Relaxed surfaces of SSb2Te2 (R-3m)

Miller indices refer to the conventional cell with roughly a = 4.2 Å, c = 59.5 Å. A slab's termination, or an adsorbate's site, needn't be the most stable one. Unless it was free, the lattice is the bulk crystal's, which may come from another functional.

A (0001) slab (2 S, 4 Sb and 4 Te atoms), relaxed in r2SCAN+rVV10 with the first 4 atoms held:
10
Lattice="4.1495 0 0 -2.0747 3.5936 0 0 0 31.1766" pbc="T T F"
Sb 0 0 12.229
Te 0 2.396 13.977
Te 0 0 17.207
Sb 2.075 1.198 18.953
Te 0 0 7.157
Sb 0 2.396 8.898
S 2.075 1.198 10.564
S 0 2.396 20.616
Sb 0 0 22.281
Te 2.075 1.198 24.021

A (0 1 -1 11) slab (16 S, 32 Sb and 32 Te atoms), relaxed in r2SCAN+rVV10 with the first 22 atoms held:
80
Lattice="8.299 0 0 2.0747 24.0556 0 0 0 26.3061" pbc="T T F"
S 2.075 9.075 11.65
S 6.224 9.075 11.65
Te 4.149 12.591 12.52
Te 8.299 12.591 12.52
Sb 2.075 6.365 12.739
Sb 6.224 6.365 12.739
Te 4.149 0.233 13.019
Te 8.299 0.233 13.019
Sb 4.149 22.171 13.065
Sb 8.299 22.171 13.065
Sb 4.149 18.067 13.241
Sb 8.299 18.067 13.241
S 2.075 20.119 13.153
S 6.224 20.119 13.153
Te 2.075 15.95 13.287
Te 6.224 15.95 13.287
Sb 4.149 9.817 13.567
Sb 8.299 9.817 13.567
Te 2.075 3.591 13.786
Te 6.224 3.591 13.786
S 4.149 7.107 14.656
S 8.299 7.107 14.656
Te 2.039 19.87 7.298
S 2.065 23.72 7.265
Te 6.138 19.513 7.365
Sb 4.118 21.831 7.391
Sb 8.511 22.099 7.438
Te 2.074 7.101 7.582
Te 6.226 7.101 7.583
Sb 4.159 13.347 7.859
Sb 8.299 13.348 7.858
S 4.153 11.109 8.67
S 8.302 11.11 8.669
Sb 4.15 7.903 9.33
Sb 8.3 7.912 9.332
Te 2.08 14.444 9.528
Te 6.23 14.446 9.539
Te 2.082 2.339 9.776
Te 6.261 2.345 9.821
S 4.192 21.978 9.829
Sb 8.322 0.361 9.909
S 8.323 22.002 9.909
Sb 4.175 0.491 10.071
Sb 6.24 19.98 10.108
Te 4.141 17.874 10.404
Te 8.342 17.886 10.362
Sb 2.08 20.04 10.383
Sb 2.074 11.495 10.657
Sb 6.224 11.496 10.657
Te 4.15 5.437 10.817
Te 8.301 5.447 10.816
Te 2.074 10.746 15.489
Te 6.222 10.735 15.491
Sb 4.151 4.687 15.649
Sb 8.299 4.686 15.649
Sb 6.219 20.197 15.923
Te 4.158 22.363 15.902
Te 8.256 22.352 15.944
Sb 2.05 15.691 16.235
Sb 2.059 20.258 16.198
Sb 6.201 15.821 16.398
S 8.275 18.236 16.397
Te 4.142 13.843 16.53
Te 8.262 13.837 16.485
S 4.107 18.26 16.477
Te 4.144 1.738 16.778
Te 8.293 1.736 16.767
Sb 2.074 8.28 16.976
Sb 6.223 8.27 16.974
S 2.071 5.073 17.636
S 6.222 5.072 17.637
Sb 2.065 2.835 18.447
Sb 6.225 2.834 18.448
Te 4.15 9.081 18.724
Te 8.297 9.081 18.723
Sb 8.086 18.139 18.868
Sb 4.181 18.407 18.915
Te 2.161 20.725 18.941
S 6.234 16.517 19.041
Te 6.26 20.368 19.008

A (1 0 -1 13) slab (8 S, 16 Sb and 16 Te atoms), relaxed in r2SCAN+rVV10 with the first 13 atoms held:
40
Lattice="4.1495 0 0 -2.0747 25.4469 0 0 0 25.5671" pbc="T T F"
Te 0 6.89 10.458
Sb 2.075 0.671 10.727
S 2.075 3.456 11.6
Sb 2.075 6.242 12.474
Te 0 0.022 12.743
Te 2.075 21.449 12.824
Sb 0 19.334 12.946
S 2.075 17.279 13.021
Sb 0 15.225 13.096
Te 2.075 13.11 13.219
Te 2.075 9.089 13.3
Sb 0 2.87 13.569
S 0 5.655 14.443
Te 2.075 17.033 6.911
Sb 0 14.773 7.139
Sb 0 10.373 7.349
Te 2.075 8.442 7.408
S 2.075 12.92 7.394
Te 2.075 4.602 7.468
Sb 2.075 23.962 8.218
S 0 0.824 8.667
Sb 0 4.197 9.372
S 0 15.045 9.58
Sb 2.075 17.297 9.682
Te 0 19.333 9.706
Sb 2.075 12.946 9.94
Te 0 23.187 10.099
Te 0 10.844 10.19
Sb 0 8.147 15.235
S 0 19.394 15.488
Te 2.075 2.1 15.591
Sb 2.075 17.528 15.558
Sb 2.075 21.793 15.679
Te 0 23.724 15.714
Te 0 15.341 15.877
Te 0 11.202 15.997
Sb 2.075 4.697 16.831
S 2.075 7.975 17.238
Sb 2.075 10.293 17.784
Te 0 4.082 18.655
